Relaxed structures from a DFT study of SiH3CH3 adsorbed on Si-terminated MnP-type RhSi(011) (axes b < a < c)

They can include metastable forms and reference structures, such as a clean host or a free molecule. Learned potentials proposed many of the starting structures, and made any amorphous part.

A slab (CH6Rh48Si49), relaxed in rev-vdW-DF2 with the first 48 atoms held:
104
Lattice="13.2151 0 0 -5.5688 11.9845 0 0 0 25" pbc="T T F"
Si 12.645 1.027 6
Si 5.431 1.414 6
Si 7.949 4.023 6
Si 0.735 4.41 6
Si 3.253 7.019 6
Si 9.255 7.406 6
Si -1.443 10.016 6
Si 4.559 10.403 6
Rh 10.353 0.718 6.726
Rh 1.421 2.201 6.726
Rh 5.657 3.714 6.726
Rh 9.94 5.197 6.726
Rh 0.961 6.71 6.726
Rh 5.244 8.194 6.726
Rh -3.735 9.707 6.726
Rh 0.548 11.19 6.726
Rh 3.475 0.243 6.992
Rh 7.711 1.756 6.992
Rh -1.221 3.239 6.992
Rh 3.015 4.752 6.992
Rh 7.298 6.235 6.992
Rh -1.681 7.748 6.992
Rh 2.602 9.231 6.992
Rh 6.838 10.744 6.992
Si 3.701 2.543 7.718
Si 9.702 2.93 7.718
Si -0.995 5.539 7.718
Si 5.006 5.926 7.718
Si 7.524 8.535 7.718
Si 0.31 8.922 7.718
Si 2.828 11.531 7.718
Si -4.386 11.918 7.718
Si 0.161 2.173 8.795
Si 6.162 2.559 8.795
Si 8.68 5.169 8.795
Si 1.466 5.556 8.795
Si 3.984 8.165 8.795
Si -3.23 8.552 8.795
Si -0.712 11.161 8.795
Si 5.289 11.548 8.795
Rh 6.848 0.35 9.521
Rh 11.084 1.863 9.521
Rh 2.152 3.346 9.521
Rh 6.388 4.859 9.521
Rh -2.544 6.343 9.521
Rh 1.692 7.856 9.521
Rh 5.975 9.339 9.521
Rh -3.004 10.852 9.521
Rh 4.223 1.397 9.729
Rh 8.441 2.919 9.731
Rh -0.477 4.388 9.726
Rh 3.746 5.917 9.73
Rh 8.043 7.388 9.73
Rh -0.947 8.906 9.733
Rh 3.35 10.385 9.733
Rh 7.568 11.908 9.732
Si 9.125 0.709 10.486
Si 1.928 1.086 10.476
Si 4.432 3.707 10.483
Si 10.444 4.084 10.478
Si -0.25 6.677 10.527
Si 5.752 7.078 10.483
Si 8.252 9.696 10.485
Si 1.055 10.073 10.48
Si 0.92 3.491 11.65
Si 5.624 0.483 11.66
Si 11.707 0.807 11.661
Si 7.017 3.806 11.662
Si 9.44 6.474 11.655
Si 2.309 6.799 11.66
Si 4.747 9.468 11.665
Si -2.378 9.787 11.658
Rh 3.318 0.181 12.256
Rh 7.719 1.597 12.273
Rh -1.377 3.181 12.255
Rh 3.025 4.59 12.267
Rh 7.144 6.177 12.269
Rh -1.669 7.58 12.273
Rh 2.444 9.171 12.27
Rh 6.844 10.584 12.269
Rh 0.719 1.188 12.496
Rh 5.026 2.655 12.508
Rh 9.241 4.176 12.505
Rh 4.54 7.173 12.501
Rh 8.843 8.645 12.51
Rh -0.155 10.179 12.501
Rh 4.151 11.644 12.511
Rh 0.341 5.65 12.647
Si 2.724 2.353 13.017
Si 5.252 4.963 13.048
Si -1.998 5.362 13.038
Si 6.538 8.352 13.044
Si -4.144 10.955 13.04
Si 1.845 11.35 13.041
Si 9.946 1.967 13.055
Si 0.541 7.988 13.05
H 0.927 5.146 14.379
H -0.129 2.414 15.271
Si 0.273 4.815 15.741
H -1.145 5.283 15.785
H 1.459 2.652 16.046
C 0.408 2.976 16.051
H 1.072 5.617 16.716
H -0.025 2.721 17.03

A slab (CH6Rh48Si49), relaxed in rev-vdW-DF2 with the first 48 atoms held:
104
Lattice="13.2151 0 0 -5.5688 11.9845 0 0 0 25" pbc="T T F"
Si 12.645 1.027 6
Si 5.431 1.414 6
Si 7.949 4.023 6
Si 0.735 4.41 6
Si 3.253 7.019 6
Si 9.255 7.406 6
Si -1.443 10.016 6
Si 4.559 10.403 6
Rh 10.353 0.718 6.726
Rh 1.421 2.201 6.726
Rh 5.657 3.714 6.726
Rh 9.94 5.197 6.726
Rh 0.961 6.71 6.726
Rh 5.244 8.194 6.726
Rh -3.735 9.707 6.726
Rh 0.548 11.19 6.726
Rh 3.475 0.243 6.992
Rh 7.711 1.756 6.992
Rh -1.221 3.239 6.992
Rh 3.015 4.752 6.992
Rh 7.298 6.235 6.992
Rh -1.681 7.748 6.992
Rh 2.602 9.231 6.992
Rh 6.838 10.744 6.992
Si 3.701 2.543 7.718
Si 9.702 2.93 7.718
Si -0.995 5.539 7.718
Si 5.006 5.926 7.718
Si 7.524 8.535 7.718
Si 0.31 8.922 7.718
Si 2.828 11.531 7.718
Si -4.386 11.918 7.718
Si 0.161 2.173 8.795
Si 6.162 2.559 8.795
Si 8.68 5.169 8.795
Si 1.466 5.556 8.795
Si 3.984 8.165 8.795
Si -3.23 8.552 8.795
Si -0.712 11.161 8.795
Si 5.289 11.548 8.795
Rh 6.848 0.35 9.521
Rh 11.084 1.863 9.521
Rh 2.152 3.346 9.521
Rh 6.388 4.859 9.521
Rh -2.544 6.343 9.521
Rh 1.692 7.856 9.521
Rh 5.975 9.339 9.521
Rh -3.004 10.852 9.521
Rh 4.222 1.396 9.73
Rh 8.443 2.921 9.735
Rh -0.474 4.397 9.741
Rh 3.746 5.915 9.728
Rh 8.042 7.387 9.73
Rh -0.946 8.906 9.731
Rh 3.348 10.385 9.734
Rh 7.57 11.91 9.734
Si 9.126 0.71 10.486
Si 1.929 1.084 10.476
Si 4.432 3.706 10.482
Si 10.447 4.082 10.49
Si -0.242 6.68 10.53
Si 5.751 7.078 10.482
Si 8.252 9.696 10.483
Si 1.054 10.074 10.479
Si 0.915 3.482 11.639
Si 9.433 6.464 11.65
Si 5.621 0.478 11.662
Si 11.702 0.81 11.661
Si 7.014 3.803 11.664
Si 2.298 6.789 11.65
Si 4.745 9.467 11.662
Si -2.38 9.779 11.655
Rh 3.316 0.175 12.256
Rh 7.716 1.593 12.274
Rh -1.38 3.178 12.272
Rh 3.012 4.588 12.264
Rh 7.138 6.174 12.271
Rh -1.664 7.563 12.257
Rh 2.44 9.162 12.268
Rh 6.843 10.582 12.266
Rh 0.716 1.186 12.495
Rh 5.018 2.651 12.507
Rh 9.237 4.172 12.515
Rh 4.534 7.171 12.495
Rh 8.842 8.637 12.506
Rh -0.159 10.169 12.501
Rh 4.147 11.641 12.509
Rh 0.339 5.603 12.769
Si 2.716 2.347 13.026
Si 5.244 4.96 13.04
Si 0.538 7.977 13.037
Si 6.534 8.35 13.043
Si -4.145 10.948 13.036
Si 1.843 11.342 13.039
Si 9.943 1.962 13.068
Si -2.02 5.367 13.07
H 0.394 4.604 14.128
H 2.384 6.578 15.008
Si 1.26 5.602 15.18
H 1.886 4.373 15.773
H -0.455 7.22 16.026
C -0.025 6.272 16.38
H -0.851 5.554 16.502
H 0.429 6.444 17.368

A slab (CH6Rh48Si49), relaxed in rev-vdW-DF2 with the first 48 atoms held:
104
Lattice="13.2151 0 0 -5.5688 11.9845 0 0 0 25" pbc="T T F"
Si 12.645 1.027 6
Si 5.431 1.414 6
Si 7.949 4.023 6
Si 0.735 4.41 6
Si 3.253 7.019 6
Si 9.255 7.406 6
Si -1.443 10.016 6
Si 4.559 10.403 6
Rh 10.353 0.718 6.726
Rh 1.421 2.201 6.726
Rh 5.657 3.714 6.726
Rh 9.94 5.197 6.726
Rh 0.961 6.71 6.726
Rh 5.244 8.194 6.726
Rh -3.735 9.707 6.726
Rh 0.548 11.19 6.726
Rh 3.475 0.243 6.992
Rh 7.711 1.756 6.992
Rh -1.221 3.239 6.992
Rh 3.015 4.752 6.992
Rh 7.298 6.235 6.992
Rh -1.681 7.748 6.992
Rh 2.602 9.231 6.992
Rh 6.838 10.744 6.992
Si 3.701 2.543 7.718
Si 9.702 2.93 7.718
Si -0.995 5.539 7.718
Si 5.006 5.926 7.718
Si 7.524 8.535 7.718
Si 0.31 8.922 7.718
Si 2.828 11.531 7.718
Si -4.386 11.918 7.718
Si 0.161 2.173 8.795
Si 6.162 2.559 8.795
Si 8.68 5.169 8.795
Si 1.466 5.556 8.795
Si 3.984 8.165 8.795
Si -3.23 8.552 8.795
Si -0.712 11.161 8.795
Si 5.289 11.548 8.795
Rh 6.848 0.35 9.521
Rh 11.084 1.863 9.521
Rh 2.152 3.346 9.521
Rh 6.388 4.859 9.521
Rh -2.544 6.343 9.521
Rh 1.692 7.856 9.521
Rh 5.975 9.339 9.521
Rh -3.004 10.852 9.521
Rh 4.218 1.395 9.73
Rh 8.446 2.914 9.731
Rh -0.475 4.392 9.734
Rh 3.746 5.918 9.734
Rh 8.045 7.389 9.73
Rh -0.949 8.913 9.735
Rh 3.35 10.389 9.742
Rh 7.569 11.907 9.728
Si 9.149 0.689 10.528
Si 1.928 1.085 10.482
Si 4.429 3.703 10.483
Si 10.446 4.082 10.479
Si -0.265 6.702 10.486
Si 5.753 7.076 10.476
Si 8.255 9.698 10.482
Si 1.054 10.073 10.49
Si 5.61 0.471 11.649
Si 4.738 9.473 11.638
Si 11.69 0.796 11.65
Si 0.922 3.474 11.662
Si 7.011 3.787 11.655
Si 9.444 6.47 11.662
Si 2.309 6.803 11.661
Si -2.378 9.795 11.664
Rh 3.314 0.182 12.271
Rh 7.728 1.571 12.256
Rh -1.383 3.169 12.268
Rh 3.02 4.589 12.266
Rh 7.139 6.167 12.256
Rh -1.676 7.585 12.274
Rh 2.442 9.169 12.273
Rh 6.835 10.579 12.264
Rh 0.711 1.179 12.495
Rh 5.019 2.644 12.505
Rh 9.233 4.177 12.5
Rh 0.323 5.649 12.509
Rh 4.539 7.178 12.495
Rh 8.841 8.643 12.508
Rh -0.155 10.164 12.516
Rh 4.162 11.594 12.766
Si 9.929 1.984 13.036
Si 2.711 2.357 13.043
Si 5.246 4.956 13.036
Si -1.98 5.35 13.039
Si 6.539 8.339 13.027
Si -4.148 10.952 13.04
Si 0.551 7.954 13.068
Si 1.803 11.359 13.07
H 4.219 10.591 14.121
H 11.77 0.587 15.012
Si 5.075 11.596 15.177
H 5.697 10.367 15.775
H 8.927 1.232 16.013
C 9.352 0.282 16.369
H 2.955 11.55 16.482
H 9.798 0.45 17.361

A slab (CH6Rh48Si49), relaxed in rev-vdW-DF2 with the first 48 atoms held:
104
Lattice="13.2151 0 0 -5.5688 11.9845 0 0 0 25" pbc="T T F"
Si 12.645 1.027 6
Si 5.431 1.414 6
Si 7.949 4.023 6
Si 0.735 4.41 6
Si 3.253 7.019 6
Si 9.255 7.406 6
Si -1.443 10.016 6
Si 4.559 10.403 6
Rh 10.353 0.718 6.726
Rh 1.421 2.201 6.726
Rh 5.657 3.714 6.726
Rh 9.94 5.197 6.726
Rh 0.961 6.71 6.726
Rh 5.244 8.194 6.726
Rh -3.735 9.707 6.726
Rh 0.548 11.19 6.726
Rh 3.475 0.243 6.992
Rh 7.711 1.756 6.992
Rh -1.221 3.239 6.992
Rh 3.015 4.752 6.992
Rh 7.298 6.235 6.992
Rh -1.681 7.748 6.992
Rh 2.602 9.231 6.992
Rh 6.838 10.744 6.992
Si 3.701 2.543 7.718
Si 9.702 2.93 7.718
Si -0.995 5.539 7.718
Si 5.006 5.926 7.718
Si 7.524 8.535 7.718
Si 0.31 8.922 7.718
Si 2.828 11.531 7.718
Si -4.386 11.918 7.718
Si 0.161 2.173 8.795
Si 6.162 2.559 8.795
Si 8.68 5.169 8.795
Si 1.466 5.556 8.795
Si 3.984 8.165 8.795
Si -3.23 8.552 8.795
Si -0.712 11.161 8.795
Si 5.289 11.548 8.795
Rh 6.848 0.35 9.521
Rh 11.084 1.863 9.521
Rh 2.152 3.346 9.521
Rh 6.388 4.859 9.521
Rh -2.544 6.343 9.521
Rh 1.692 7.856 9.521
Rh 5.975 9.339 9.521
Rh -3.004 10.852 9.521
Rh 4.219 1.395 9.73
Rh 8.446 2.912 9.733
Rh -0.474 4.393 9.733
Rh 3.746 5.917 9.733
Rh 8.046 7.389 9.729
Rh -0.95 8.912 9.733
Rh 3.346 10.381 9.729
Rh 7.569 11.909 9.729
Si 9.145 0.681 10.537
Si 1.928 1.086 10.482
Si 4.429 3.704 10.484
Si 10.446 4.081 10.48
Si -0.266 6.702 10.486
Si 5.751 7.078 10.476
Si 8.256 9.699 10.481
Si 1.053 10.077 10.482
Si 4.74 9.485 11.644
Si 5.617 0.479 11.654
Si 11.694 0.805 11.656
Si 0.923 3.477 11.664
Si 7.014 3.793 11.657
Si 9.447 6.475 11.661
Si 2.313 6.802 11.661
Si -2.375 9.798 11.663
Rh 3.319 0.185 12.269
Rh 7.725 1.584 12.273
Rh -1.38 3.178 12.27
Rh 3.021 4.592 12.266
Rh 7.14 6.173 12.255
Rh -1.673 7.589 12.274
Rh 2.446 9.176 12.259
Rh 6.845 10.582 12.263
Rh 0.714 1.181 12.498
Rh 5.019 2.651 12.509
Rh 9.235 4.187 12.502
Rh 0.327 5.653 12.511
Rh 4.54 7.181 12.496
Rh 8.846 8.646 12.508
Rh -0.152 10.168 12.509
Rh 4.167 11.633 12.704
Si 9.931 1.999 13.048
Si 2.713 2.36 13.043
Si 5.247 4.962 13.037
Si -1.978 5.357 13.04
Si 6.541 8.345 13.016
Si -4.142 10.955 13.043
Si 0.554 7.96 13.059
Si 1.819 11.357 13.054
H 4.363 10.775 14.261
H 11.642 0.609 15.142
Si 5.031 11.572 15.447
H 6.641 9.729 15.904
H 9.475 0.222 16.196
C 5.774 10.152 16.431
H 5.037 9.351 16.586
H 6.11 10.513 17.414

A slab (CH6Rh48Si49), relaxed in rev-vdW-DF2 with the first 48 atoms held:
104
Lattice="13.2151 0 0 -5.5688 11.9845 0 0 0 25" pbc="T T F"
Si 12.645 1.027 6
Si 5.431 1.414 6
Si 7.949 4.023 6
Si 0.735 4.41 6
Si 3.253 7.019 6
Si 9.255 7.406 6
Si -1.443 10.016 6
Si 4.559 10.403 6
Rh 10.353 0.718 6.726
Rh 1.421 2.201 6.726
Rh 5.657 3.714 6.726
Rh 9.94 5.197 6.726
Rh 0.961 6.71 6.726
Rh 5.244 8.194 6.726
Rh -3.735 9.707 6.726
Rh 0.548 11.19 6.726
Rh 3.475 0.243 6.992
Rh 7.711 1.756 6.992
Rh -1.221 3.239 6.992
Rh 3.015 4.752 6.992
Rh 7.298 6.235 6.992
Rh -1.681 7.748 6.992
Rh 2.602 9.231 6.992
Rh 6.838 10.744 6.992
Si 3.701 2.543 7.718
Si 9.702 2.93 7.718
Si -0.995 5.539 7.718
Si 5.006 5.926 7.718
Si 7.524 8.535 7.718
Si 0.31 8.922 7.718
Si 2.828 11.531 7.718
Si -4.386 11.918 7.718
Si 0.161 2.173 8.795
Si 6.162 2.559 8.795
Si 8.68 5.169 8.795
Si 1.466 5.556 8.795
Si 3.984 8.165 8.795
Si -3.23 8.552 8.795
Si -0.712 11.161 8.795
Si 5.289 11.548 8.795
Rh 6.848 0.35 9.521
Rh 11.084 1.863 9.521
Rh 2.152 3.346 9.521
Rh 6.388 4.859 9.521
Rh -2.544 6.343 9.521
Rh 1.692 7.856 9.521
Rh 5.975 9.339 9.521
Rh -3.004 10.852 9.521
Rh 4.216 1.396 9.734
Rh 8.443 2.92 9.729
Rh -0.472 4.393 9.729
Rh 3.747 5.916 9.733
Rh 8.046 7.387 9.732
Rh -0.949 8.909 9.73
Rh 3.35 10.384 9.732
Rh 7.568 11.904 9.728
Si 9.127 0.709 10.476
Si 1.904 1.086 10.527
Si 4.431 3.704 10.48
Si 10.448 4.084 10.483
Si -0.265 6.701 10.483
Si 5.754 7.076 10.486
Si 8.257 9.696 10.478
Si 1.056 10.072 10.485
Si 5.62 0.471 11.659
Si 11.732 0.808 11.652
Si 0.933 3.464 11.657
Si 7.025 3.806 11.661
Si 9.451 6.468 11.664
Si 2.326 6.798 11.665
Si 4.754 9.459 11.66
Si -2.367 9.792 11.656
Rh 3.32 0.183 12.279
Rh 7.722 1.587 12.258
Rh -1.372 3.182 12.26
Rh 3.028 4.584 12.27
Rh 7.151 6.176 12.273
Rh -1.669 7.583 12.269
Rh 2.453 9.168 12.268
Rh 6.851 10.58 12.257
Rh 5.038 2.652 12.501
Rh 9.245 4.178 12.511
Rh 0.332 5.643 12.501
Rh 4.551 7.173 12.51
Rh 8.849 8.642 12.502
Rh -0.147 10.165 12.51
Rh 4.159 11.636 12.492
Rh 0.719 1.192 12.637
Si 9.944 1.962 13.019
Si 2.757 2.36 13.042
Si 5.257 4.959 13.04
Si -1.971 5.354 13.049
Si 0.559 7.951 13.044
Si -4.125 10.937 13.036
Si 1.853 11.345 13.041
Si 6.548 8.352 13.054
H 0.276 1.511 14.466
H 11.265 0.818 15.238
Si 12.664 1.082 15.691
H 7.77 10.684 15.905
C -5.347 11.583 16.53
H -0.531 2.288 16.575
H -4.279 11.756 16.726
H 7.371 11.386 17.492
